Relaxed crystal structures

Mn3GaAl2 (Cmmm), relaxed in r2SCAN:
{"group": "Cmmm", "cell": {"a": 3.925, "b": 11.783, "c": 3.619}, "sites": [["Mn", "2a", 0, 0, 0], ["Mn", "4i", 0, 0.3334, 0], ["Al", "4j", 0, 0.1675, 0.5], ["Ga", "2c", 0.5, 0, 0.5]]}
